Relaxed structures from a DFT study of the etch step *Mg + *OH + HF(g) → *Mg-F + H2O(g) (HF turning OH into H2O; once the site has reacted with 1 HF) on bare MgO(100)

They can include metastable forms, forms that only their symmetry keeps from distorting, and reference structures, such as a clean host or a free molecule. Many lattices were held, and may come from another functional. Learned potentials proposed many of the starting structures, and made any amorphous part.

A slab (2 F, 2 H, 48 Mg and 48 O atoms), relaxed in r2SCAN+rVV10 with the first 32 atoms held:
100
Lattice="11.8655 0 0 0 11.8655 0 0 0 22.5" pbc="T T F"
O 1.464 1.476 6
O 4.431 1.476 6
O 7.397 1.476 6
O 10.364 1.476 6
Mg 2.948 2.96 6.04
Mg 5.915 2.96 6.04
Mg 8.881 2.96 6.04
Mg 11.847 2.96 6.04
O 1.464 4.442 6
O 4.431 4.442 6
O 7.397 4.442 6
O 10.364 4.442 6
Mg 2.948 5.926 6.04
Mg 5.915 5.926 6.04
Mg 8.881 5.926 6.04
Mg 11.847 5.926 6.04
O 1.464 7.408 6
O 4.431 7.408 6
O 7.397 7.408 6
O 10.364 7.408 6
Mg 2.948 8.892 6.04
Mg 5.915 8.892 6.04
Mg 8.881 8.892 6.04
Mg 11.847 8.892 6.04
O 1.464 10.375 6
O 4.431 10.375 6
O 7.397 10.375 6
O 10.364 10.375 6
Mg 2.948 11.859 6.04
Mg 5.915 11.859 6.04
Mg 8.881 11.859 6.04
Mg 11.847 11.859 6.04
Mg 1.464 1.455 8.075
Mg 4.427 1.464 8.133
Mg 7.398 1.475 8.109
Mg 10.367 1.464 8.131
O 2.932 2.948 8.133
O 11.862 2.949 8.128
O 5.912 2.962 8.112
O 8.884 2.962 8.111
Mg 1.465 4.447 8.116
Mg 7.397 4.443 8.112
Mg 4.441 4.452 8.104
Mg 10.353 4.453 8.102
O 2.948 5.92 8.111
O 5.916 5.926 8.109
O 8.878 5.926 8.109
O 11.847 5.92 8.11
Mg 1.465 7.416 8.107
Mg 4.433 7.412 8.111
Mg 7.397 7.412 8.108
Mg 10.361 7.412 8.111
O 2.953 8.887 8.106
O 5.918 8.888 8.107
O 8.877 8.888 8.107
O 11.841 8.887 8.106
Mg 1.465 10.384 8.139
Mg 4.43 10.375 8.119
Mg 7.397 10.371 8.112
Mg 10.365 10.374 8.118
O 5.915 11.859 8.112
O 8.881 11.858 8.112
O 2.937 0.01 8.151
O 11.857 0.009 8.15
O 4.438 1.49 10.223
O 7.399 1.475 10.221
O 10.364 1.491 10.22
Mg 3.026 3.031 10.18
Mg 5.93 2.956 10.187
Mg 8.867 2.957 10.186
Mg 11.771 3.034 10.169
O 1.464 4.446 10.233
O 7.398 4.442 10.225
O 4.446 4.46 10.222
O 10.349 4.46 10.219
Mg 2.949 5.945 10.185
Mg 5.917 5.932 10.186
Mg 8.877 5.932 10.185
Mg 11.846 5.945 10.184
O 1.465 7.401 10.218
O 4.431 7.404 10.221
O 7.397 7.406 10.224
O 10.364 7.404 10.221
Mg 2.946 8.883 10.184
Mg 5.92 8.889 10.185
Mg 8.875 8.888 10.186
Mg 11.85 8.881 10.182
O 1.463 10.348 10.18
O 4.467 10.345 10.209
O 10.327 10.343 10.212
O 7.398 10.374 10.221
Mg 5.928 11.853 10.189
Mg 8.868 11.855 10.188
Mg 3.041 11.763 10.348
Mg 11.753 11.752 10.345
O 1.476 1.601 10.352
H 1.388 1.404 11.3
F 2.627 0.002 12.308
F 0.358 0.1 12.281
H 1.514 11.806 12.397

A slab (2 F, 48 Mg and 47 O atoms), relaxed in r2SCAN+rVV10 with the first 32 atoms held:
97
Lattice="11.8655 0 0 0 11.8655 0 0 0 22.5" pbc="T T F"
O 1.46 1.48 6
O 4.43 1.48 6
O 7.4 1.48 6
O 10.36 1.48 6
Mg 2.95 2.96 6.04
Mg 5.91 2.96 6.04
Mg 8.88 2.96 6.04
Mg 11.85 2.96 6.04
O 1.46 4.44 6
O 4.43 4.44 6
O 7.4 4.44 6
O 10.36 4.44 6
Mg 2.95 5.93 6.04
Mg 5.91 5.93 6.04
Mg 8.88 5.93 6.04
Mg 11.85 5.93 6.04
O 1.46 7.41 6
O 4.43 7.41 6
O 7.4 7.41 6
O 10.36 7.41 6
Mg 2.95 8.89 6.04
Mg 5.91 8.89 6.04
Mg 8.88 8.89 6.04
Mg 11.85 8.89 6.04
O 1.46 10.37 6
O 4.43 10.37 6
O 7.4 10.37 6
O 10.36 10.37 6
Mg 2.95 11.86 6.04
Mg 5.91 11.86 6.04
Mg 8.88 11.86 6.04
Mg 11.85 11.86 6.04
Mg 1.451 1.466 8.043
O 2.941 0.003 8.129
O 11.86 0.006 8.13
Mg 4.427 1.472 8.121
Mg 7.399 1.477 8.11
Mg 10.374 1.458 8.135
O 2.95 2.962 8.112
O 5.906 2.958 8.118
O 8.875 2.963 8.111
O 11.857 2.953 8.134
Mg 1.459 4.437 8.12
Mg 7.4 4.443 8.111
Mg 10.358 4.442 8.11
Mg 4.44 4.453 8.1
O 2.946 5.92 8.117
O 5.914 5.928 8.11
O 8.879 5.926 8.113
O 11.85 5.918 8.118
Mg 1.462 7.412 8.114
Mg 4.432 7.41 8.117
Mg 7.4 7.413 8.113
Mg 10.361 7.411 8.116
O 2.951 8.887 8.111
O 5.912 8.89 8.112
O 8.879 8.89 8.116
O 11.845 8.886 8.117
Mg 1.445 10.386 8.137
Mg 4.431 10.369 8.112
Mg 7.401 10.371 8.114
Mg 10.374 10.387 8.133
O 5.905 11.86 8.115
O 8.874 11.856 8.115
F 1.571 1.576 10.058
O 4.387 1.476 10.245
O 7.378 1.476 10.225
O 10.345 1.494 10.197
Mg 3.024 3.036 10.168
Mg 5.928 2.962 10.19
Mg 8.865 2.956 10.185
Mg 11.763 2.986 10.23
O 1.466 4.397 10.247
O 7.394 4.443 10.226
O 4.446 4.458 10.222
O 10.352 4.452 10.23
Mg 2.95 5.938 10.192
Mg 5.921 5.932 10.188
Mg 8.88 5.929 10.19
Mg 11.841 5.928 10.192
O 1.465 7.391 10.228
O 4.431 7.407 10.228
O 7.396 7.407 10.227
O 10.364 7.4 10.227
Mg 2.944 8.878 10.188
Mg 5.919 8.89 10.19
Mg 8.876 8.889 10.194
Mg 11.847 8.882 10.193
O 10.335 10.346 10.24
O 1.483 10.363 10.202
O 4.441 10.364 10.228
O 7.389 10.376 10.225
Mg 2.979 11.777 10.222
Mg 5.918 11.853 10.191
Mg 8.87 11.86 10.191
Mg 11.758 11.773 10.509
F 0.514 0.562 12.122

A slab (2 F, 2 H, 48 Mg and 48 O atoms), relaxed in r2SCAN+rVV10 with the first 32 atoms held:
100
Lattice="11.8655 0 0 0 11.8655 0 0 0 22.5" pbc="T T F"
O 1.464 1.476 6
O 4.431 1.476 6
O 7.397 1.476 6
O 10.364 1.476 6
Mg 2.948 2.96 6.04
Mg 5.915 2.96 6.04
Mg 8.881 2.96 6.04
Mg 11.847 2.96 6.04
O 1.464 4.442 6
O 4.431 4.442 6
O 7.397 4.442 6
O 10.364 4.442 6
Mg 2.948 5.926 6.04
Mg 5.915 5.926 6.04
Mg 8.881 5.926 6.04
Mg 11.847 5.926 6.04
O 1.464 7.408 6
O 4.431 7.408 6
O 7.397 7.408 6
O 10.364 7.408 6
Mg 2.948 8.892 6.04
Mg 5.915 8.892 6.04
Mg 8.881 8.892 6.04
Mg 11.847 8.892 6.04
O 1.464 10.375 6
O 4.431 10.375 6
O 7.397 10.375 6
O 10.364 10.375 6
Mg 2.948 11.859 6.04
Mg 5.915 11.859 6.04
Mg 8.881 11.859 6.04
Mg 11.847 11.859 6.04
O 2.94 0.008 8.127
Mg 1.444 1.475 8.076
Mg 4.437 1.476 8.116
Mg 7.404 1.477 8.107
Mg 10.374 1.475 8.139
O 2.937 2.942 8.133
O 5.909 2.96 8.11
O 8.876 2.963 8.106
Mg 1.454 4.438 8.133
Mg 7.401 4.444 8.111
Mg 10.363 4.442 8.119
Mg 4.439 4.453 8.105
O 2.95 5.923 8.111
O 5.914 5.927 8.11
O 8.876 5.929 8.107
O 11.848 5.926 8.111
Mg 1.463 7.41 8.109
Mg 4.433 7.407 8.112
Mg 7.4 7.409 8.108
Mg 10.361 7.408 8.112
O 2.952 8.894 8.111
O 5.915 8.889 8.109
O 8.877 8.888 8.107
O 11.847 8.892 8.112
Mg 1.453 10.378 8.131
Mg 4.442 10.364 8.102
Mg 7.402 10.371 8.11
Mg 10.362 10.377 8.118
O 5.91 11.857 8.11
O 8.875 11.852 8.106
O 11.863 0.001 8.15
O -0.001 2.948 8.152
O 4.437 1.475 10.233
O 7.392 1.475 10.219
O 10.338 1.473 10.182
Mg 3.019 3.037 10.183
Mg 5.935 2.96 10.184
Mg 8.873 2.958 10.185
O 7.393 4.442 10.221
O 1.479 4.45 10.223
O 4.45 4.456 10.222
O 10.334 4.477 10.207
Mg 2.946 5.941 10.187
Mg 5.92 5.929 10.186
Mg 8.878 5.929 10.185
Mg 11.841 5.939 10.189
O 1.465 7.411 10.221
O 4.431 7.409 10.225
O 7.395 7.408 10.224
O 10.363 7.408 10.221
Mg 2.945 8.879 10.187
Mg 5.922 8.887 10.185
Mg 8.876 8.885 10.186
Mg 11.844 8.878 10.189
O 10.332 10.338 10.214
O 1.481 10.377 10.22
O 4.451 10.36 10.219
O 7.393 10.374 10.221
Mg 3.026 11.783 10.166
Mg 5.935 11.856 10.184
Mg 8.871 11.86 10.183
O 1.59 1.492 10.349
Mg 11.754 3.052 10.342
Mg 11.741 11.763 10.345
H 1.384 1.362 11.291
F 0.128 0.387 12.272
F 11.832 2.657 12.314
H 11.802 1.56 12.399
